Relaxed structures: Amm2 BaTiO3(100) on Pbca PdSe2(001)

2 cells of BaTiO3(100) on 1 of PdSe2(001), with [010] along [100]; the film is strained by +3.8% and +1.9% in the plane and −1.7% along its normal. The learned potential PET-MAD placed the film on the substrate, for up to three pairs of terminations. DFT then relaxed up to 6 Å on each side of the interface, with the rest of the substrate held and the rest of the film rigid, and the same atoms of each slab alone.

The interface (10 Ba, 30 O, 12 Pd, 24 Se and 10 Ti atoms), relaxed in r2SCAN+rVV10:
86
Lattice="5.7768 0 0 0 5.9009 0 0 0 53.76" pbc="T T F"
Se 3.528 2.279 6.547
Se 5.144 5.23 6.548
Pd 2.916 0.036 7.333
Pd 5.754 2.988 7.337
Se 0.643 0.716 7.991
Se 2.252 3.667 7.992
Se 3.531 0.692 10.358
Se 5.135 3.641 10.359
Pd 0 0 11.063
Pd 2.888 2.95 11.063
Se 0.646 2.25 11.785
Se 2.242 5.2 11.785
Se 3.534 2.25 14.214
Se 5.131 5.2 14.214
Pd 2.888 0 14.936
Pd 0 2.95 14.936
Se 0.646 0.701 15.657
Se 2.242 3.651 15.657
Se 3.534 0.701 18.086
Se 5.131 3.651 18.086
Pd 0 0 18.808
Pd 2.888 2.95 18.808
Se 0.646 2.25 19.53
Se 2.242 5.2 19.53
Se 3.534 2.25 21.959
Se 5.131 5.2 21.959
Pd 2.888 0 22.681
Pd 0 2.95 22.681
Se 0.647 0.701 23.399
Se 2.242 3.651 23.399
Se 3.55 0.71 25.812
Se 5.13 3.661 25.813
Pd 2.903 2.949 26.562
Pd 0 5.899 26.563
Se 0.653 2.24 27.264
Se 2.252 5.191 27.265
O 1.597 1.29 29.695
O 4.346 1.396 29.683
O 1.314 4.24 29.695
O 4.341 4.347 29.683
Ti 3.009 0.191 29.777
Ti 5.678 3.142 29.777
Ba 0.064 0.075 31.552
O 5.744 2.868 31.639
Ba 2.847 3.026 31.552
O 2.943 5.818 31.638
Ti 2.921 0.2 33.6
O 1.525 1.389 33.574
O 4.295 1.402 33.597
Ti 5.769 3.15 33.6
O 1.387 4.338 33.575
O 4.394 4.354 33.596
Ba 0.017 0.085 35.531
O 0.007 2.88 35.531
Ba 2.905 3.035 35.531
O 2.895 5.831 35.531
Ti 2.909 0.19 37.484
O 1.519 1.418 37.484
O 4.27 1.408 37.484
Ti 0.021 3.14 37.484
O 1.382 4.359 37.484
O 4.407 4.369 37.484
Ba 0.017 0.085 39.436
O 0.007 2.88 39.437
Ba 2.905 3.035 39.436
O 2.895 5.831 39.437
Ti 2.909 0.19 41.389
O 1.519 1.418 41.389
O 4.27 1.408 41.389
Ti 0.021 3.14 41.389
O 1.382 4.359 41.389
O 4.407 4.369 41.389
Ba 0.017 0.093 43.313
O 0.008 2.874 43.324
Ba 2.905 3.044 43.313
O 2.897 5.825 43.324
Ti 2.904 0.175 45.327
O 1.506 1.431 45.31
O 4.293 1.43 45.311
Ti 0.015 3.126 45.327
O 1.404 4.381 45.311
O 4.395 4.382 45.31
Ba 0.021 0.123 47.116
Ba 2.91 3.073 47.116
O 0.006 2.861 47.185
O 2.895 5.811 47.185

The strained slab of Amm2 BaTiO3(100) alone (10 Ba, 30 O and 10 Ti atoms), relaxed in r2SCAN+rVV10:
50
Lattice="5.7768 0 0 0 5.9009 0 0 0 30.72" pbc="T T F"
O 1.552 1.271 6.625
O 4.304 1.312 6.626
O 1.372 4.221 6.625
O 4.397 4.262 6.628
Ti 2.938 0.147 6.733
Ti 5.761 3.097 6.733
Ba 0.039 0.035 8.475
Ba 2.884 2.985 8.475
O 5.775 2.842 8.577
O 2.924 5.792 8.577
Ti 2.914 0.172 10.546
O 1.526 1.363 10.524
O 4.295 1.366 10.535
Ti 0.009 3.123 10.546
O 1.397 4.312 10.526
O 4.405 4.318 10.534
Ba 0.022 0.057 12.475
O 0.012 2.853 12.476
Ba 2.91 3.008 12.475
O 2.9 5.803 12.476
Ti 2.914 0.162 14.428
O 1.524 1.391 14.428
O 4.275 1.381 14.428
Ti 0.026 3.113 14.428
O 1.387 4.331 14.428
O 4.412 4.341 14.428
Ba 0.022 0.057 16.38
O 0.012 2.853 16.381
Ba 2.91 3.008 16.38
O 2.9 5.803 16.381
Ti 2.914 0.162 18.333
O 1.524 1.391 18.333
O 4.275 1.381 18.333
Ti 0.026 3.113 18.333
O 1.387 4.331 18.333
O 4.412 4.341 18.333
Ba 0.022 0.066 20.257
O 0.013 2.847 20.268
Ba 2.911 3.016 20.257
O 2.902 5.797 20.268
Ti 2.909 0.147 22.271
O 1.512 1.404 22.255
O 4.298 1.403 22.255
Ti 0.02 3.098 22.271
O 1.41 4.353 22.255
O 4.4 4.354 22.255
Ba 0.026 0.095 24.06
O 0.011 2.833 24.129
Ba 2.915 3.046 24.06
O 2.9 5.784 24.129

The interface (10 Ba, 30 O, 12 Pd, 24 Se and 10 Ti atoms), relaxed in r2SCAN+rVV10:
86
Lattice="5.7768 0 0 0 5.9009 0 0 0 56" pbc="T T F"
Se 3.528 2.279 7.451
Se 5.144 5.23 7.452
Pd 2.916 0.036 8.237
Pd 5.754 2.988 8.241
Se 0.643 0.716 8.896
Se 2.252 3.667 8.896
Se 3.531 0.692 11.262
Se 5.135 3.641 11.264
Pd 0 0 11.967
Pd 2.888 2.95 11.967
Se 0.646 2.25 12.689
Se 2.242 5.2 12.689
Se 3.534 2.25 15.118
Se 5.131 5.2 15.118
Pd 2.888 0 15.84
Pd 0 2.95 15.84
Se 0.646 0.701 16.562
Se 2.242 3.651 16.562
Se 3.534 0.701 18.991
Se 5.131 3.651 18.991
Pd 0 0 19.712
Pd 2.888 2.95 19.712
Se 0.646 2.25 20.434
Se 2.242 5.2 20.434
Se 3.534 2.25 22.863
Se 5.131 5.2 22.863
Pd 2.888 0 23.585
Pd 0 2.95 23.585
Se 0.645 0.701 24.305
Se 2.242 3.652 24.302
Se 3.504 0.79 26.702
Se 5.089 3.758 26.699
Pd 5.767 0.094 27.392
Pd 2.844 3.05 27.39
Se 0.612 2.34 28.102
Se 2.227 5.282 28.191
O 4.42 1.294 31.049
Ba 4.439 4.026 31.026
O 1.524 4.241 31.016
Ba 1.551 1.099 31.123
Ti 4.43 1.027 32.886
O 0.144 2.743 32.913
O 2.93 2.745 32.908
Ti 1.54 3.99 32.889
O 0.049 5.683 32.918
O 3.031 5.679 32.918
Ba 1.54 1.123 34.907
O 4.422 1.287 34.9
Ba 4.428 4.071 34.894
O 1.534 4.233 34.894
Ti 4.434 1.022 36.827
O 0.156 2.744 36.827
O 2.907 2.753 36.827
Ti 1.546 3.972 36.827
O 0.018 5.704 36.827
O 3.044 5.694 36.827
Ba 1.542 1.127 38.78
O 4.42 1.282 38.78
Ba 4.43 4.077 38.78
O 1.532 4.232 38.78
Ti 4.434 1.022 40.732
O 0.156 2.744 40.733
O 2.907 2.753 40.732
Ti 1.546 3.972 40.732
O 0.018 5.704 40.732
O 3.044 5.694 40.733
Ba 1.542 1.127 42.685
O 4.42 1.282 42.685
Ba 4.43 4.077 42.685
O 1.532 4.232 42.685
Ti 4.426 1.008 44.614
O 0.155 2.77 44.631
O 2.92 2.768 44.63
Ti 1.538 3.958 44.614
O 0.032 5.719 44.63
O 3.043 5.721 44.631
O 4.426 1.285 46.578
O 1.538 4.236 46.578
Ba 1.539 1.138 46.683
Ba 4.427 4.088 46.683
Ti 4.428 1.029 48.427
Ti 1.539 3.98 48.427
O 0.167 2.835 48.539
O 2.914 2.834 48.539
O 0.025 5.784 48.539
O 3.055 5.786 48.539

The strained slab of Amm2 BaTiO3(100) alone (10 Ba, 30 O and 10 Ti atoms), relaxed in r2SCAN+rVV10:
50
Lattice="5.7768 0 0 0 5.9009 0 0 0 30.72" pbc="T T F"
O 4.414 1.309 6.602
O 1.525 4.261 6.602
Ba 1.527 1.099 6.674
Ba 4.416 4.051 6.674
Ti 4.415 1.047 8.463
O 0.132 2.747 8.481
O 2.921 2.748 8.482
Ti 1.527 3.997 8.463
O 0.032 5.698 8.482
O 3.02 5.698 8.482
Ba 1.529 1.132 10.485
O 4.412 1.297 10.462
Ba 4.418 4.082 10.485
O 1.523 4.247 10.462
Ti 4.423 1.034 12.402
O 0.145 2.756 12.402
O 2.896 2.766 12.402
Ti 1.535 3.984 12.402
O 0.007 5.716 12.402
O 3.033 5.706 12.402
Ba 1.531 1.139 14.355
O 4.409 1.294 14.355
Ba 4.419 4.089 14.355
O 1.521 4.244 14.355
Ti 4.423 1.034 16.307
O 0.145 2.756 16.308
O 2.896 2.766 16.307
Ti 1.535 3.984 16.307
O 0.007 5.716 16.307
O 3.033 5.706 16.308
Ba 1.531 1.139 18.26
O 4.409 1.294 18.26
Ba 4.419 4.089 18.26
O 1.521 4.244 18.26
Ti 4.415 1.02 20.19
O 0.144 2.782 20.206
O 2.909 2.78 20.205
Ti 1.527 3.97 20.19
O 0.021 5.731 20.205
O 3.032 5.733 20.206
O 4.415 1.297 22.153
O 1.527 4.248 22.153
Ba 1.528 1.15 22.258
Ba 4.416 4.101 22.258
Ti 4.417 1.042 24.002
Ti 1.528 3.992 24.002
O 0.156 2.847 24.114
O 2.903 2.846 24.115
O 0.014 5.796 24.115
O 3.044 5.798 24.114
